Relaxed surfaces of InBiAl4Sb4 (R3m)

Miller indices refer to the conventional cell with roughly a = 4.4 Å, c = 53.9 Å. A slab's termination, or an adsorbate's site, needn't be the most stable one. Unless it was free, the lattice is the bulk crystal's, which may come from another functional.

A (11-20) slab (20 Al, 5 Bi, 5 In and 20 Sb atoms), relaxed in r2SCAN+rVV10:
50
Lattice="7.6717 0 0 2.5572 18.099 0 0 0 23.3185" pbc="T T F"
Sb 5.243 17.066 6.732
Bi 7.756 3.01 6.839
Sb 5.15 6.56 7.075
Sb 2.609 10.082 7.076
Sb 7.73 13.585 7.057
In 0.318 0.21 7.565
Al 5.394 4.014 7.752
Al 5.397 14.631 7.76
Al 2.838 7.579 7.867
Al 7.963 11.089 7.866
In 6.243 17.956 9.247
Al 1.086 3.718 9.319
Bi 3.664 2.766 9.414
Al 6.247 7.257 9.423
Al 3.719 10.822 9.408
Al 8.837 14.339 9.384
Sb 8.87 17.004 9.368
Sb 1.126 6.393 9.491
Sb 6.26 9.934 9.511
Sb 3.727 13.503 9.481
Bi 7.57 2.84 11.659
Al 4.962 3.698 11.659
Sb 5.001 6.393 11.659
Al 2.452 7.283 11.659
Sb 2.48 9.978 11.659
Al 7.592 10.847 11.659
Sb 7.61 13.535 11.659
Al 5.039 14.373 11.659
Sb 5.061 17.04 11.659
In 10.109 18.04 11.659
Sb 1.126 6.393 13.827
Sb 6.26 9.934 13.808
Sb 3.727 13.503 13.838
Bi 3.664 2.766 13.904
Al 6.247 7.257 13.896
Al 3.719 10.822 13.91
Al 8.837 14.339 13.934
Al 1.086 3.718 14
Sb 8.87 17.004 13.95
In 6.243 17.956 14.071
Al 2.838 7.579 15.451
Al 7.963 11.089 15.453
Al 5.394 4.014 15.566
Al 5.397 14.631 15.558
In 0.318 0.21 15.753
Sb 5.15 6.56 16.244
Sb 2.609 10.082 16.242
Sb 7.73 13.585 16.262
Bi 7.756 3.01 16.48
Sb 5.243 17.066 16.587

A (0 1 -1 20) slab (20 Al, 5 Bi, 5 In and 20 Sb atoms), relaxed in r2SCAN+rVV10 with the first 10 atoms held:
50
Lattice="4.4293 0 0 0 31.3293 0 0 0 23.6087" pbc="T T F"
Al 2.215 9.385 11.711
Sb 0 14.049 11.662
Sb 0 1.639 11.833
Al 2.215 3.176 11.792
Sb 0 7.85 11.756
In 2.215 15.704 11.787
Bi 0 20.5 11.923
Al 2.215 22.083 11.947
Sb 0 26.757 11.91
Al 2.215 28.295 11.87
Sb 0 20.31 6.826
Bi 0 26.571 7.134
Sb 0 7.63 7.221
Sb 0 13.917 7.16
Sb 0 1.396 7.275
In 2.215 21.704 7.752
Al 2.215 15.183 7.922
Al 2.215 2.661 8.023
Al 2.215 8.892 7.972
Al 2.215 27.892 7.999
Al 0 12.53 9.445
In 0 19.031 9.368
Al 0 6.293 9.548
Sb 2.215 17.311 9.458
Al 0 0.099 9.624
Sb 2.215 4.76 9.619
Sb 2.215 11 9.56
Al 0 25.351 9.618
Sb 2.215 29.892 9.716
Bi 2.215 23.74 9.758
Sb 2.215 4.794 13.907
Sb 2.215 10.875 13.919
Al 0 6.32 14.009
Sb 2.215 29.949 14.004
Al 0 0.155 14.086
In 0 12.588 14.082
Sb 2.215 23.73 14.085
Bi 2.215 17.362 14.166
Al 0 18.977 14.23
Al 0 25.261 14.16
Al 2.215 2.764 15.595
In 2.215 8.773 15.733
Al 2.215 21.652 15.7
Al 2.215 27.898 15.658
Al 2.215 15.226 15.839
Sb 0 1.528 16.393
Sb 0 26.655 16.448
Sb 0 7.305 16.511
Sb 0 20.406 16.491
Bi 0 13.896 16.69

A (11-23) slab (20 Al, 5 Bi, 5 In and 20 Sb atoms), relaxed in r2SCAN+rVV10 with the first 20 atoms held:
50
Lattice="7.6717 0 0 -1.2786 18.234 0 0 0 25.3228" pbc="T T F"
Sb 6.393 9.687 10.644
Al 3.836 10.535 10.748
Sb 3.836 13.186 11.072
Al 1.279 14.029 11.176
Sb 1.279 16.664 11.498
In 6.393 17.714 11.626
Bi 0 2.341 11.977
Al 5.114 3.268 12.09
Sb 5.114 5.919 12.414
Al 2.557 6.767 12.518
Sb 2.557 9.418 12.842
Al 0 10.266 12.946
Sb 0 12.917 13.271
Al 5.114 13.76 13.374
Sb 5.114 16.395 13.696
In 2.557 17.445 13.825
Bi 3.836 2.072 14.175
Al 1.279 2.999 14.288
Sb 1.279 5.65 14.613
Al 6.393 6.498 14.716
Bi 0.281 3.067 7.244
Sb 5.288 6.563 7.871
In 0.944 0.3 8.029
Al 5.572 3.95 8.252
Sb 2.765 10.067 8.319
Sb 0.255 13.61 8.704
Al 2.971 7.475 8.786
Sb 5.093 17.003 9.041
Al 0.457 11.017 9.181
In 2.322 17.907 9.175
Al 5.566 14.437 9.514
Bi 3.842 2.542 9.776
Al 1.26 3.517 9.787
Sb 1.239 6.143 10.272
Al 6.365 7.026 10.286
Sb 6.341 9.157 14.983
Al 3.78 9.962 15.169
Sb 3.695 12.603 15.324
Al 1.212 13.624 15.583
Al 5.545 3.123 16.016
Sb 1.536 16.22 16.18
In 6.132 17.339 16.215
Al 2.935 6.7 16.376
Bi 0.246 1.969 16.685
Al 0.282 10.262 16.764
Sb 5.266 5.58 16.977
Al 5.239 13.767 17.095
Sb 2.612 9.106 17.427
Sb -0.054 12.693 17.79
Sb 4.036 16.043 17.869
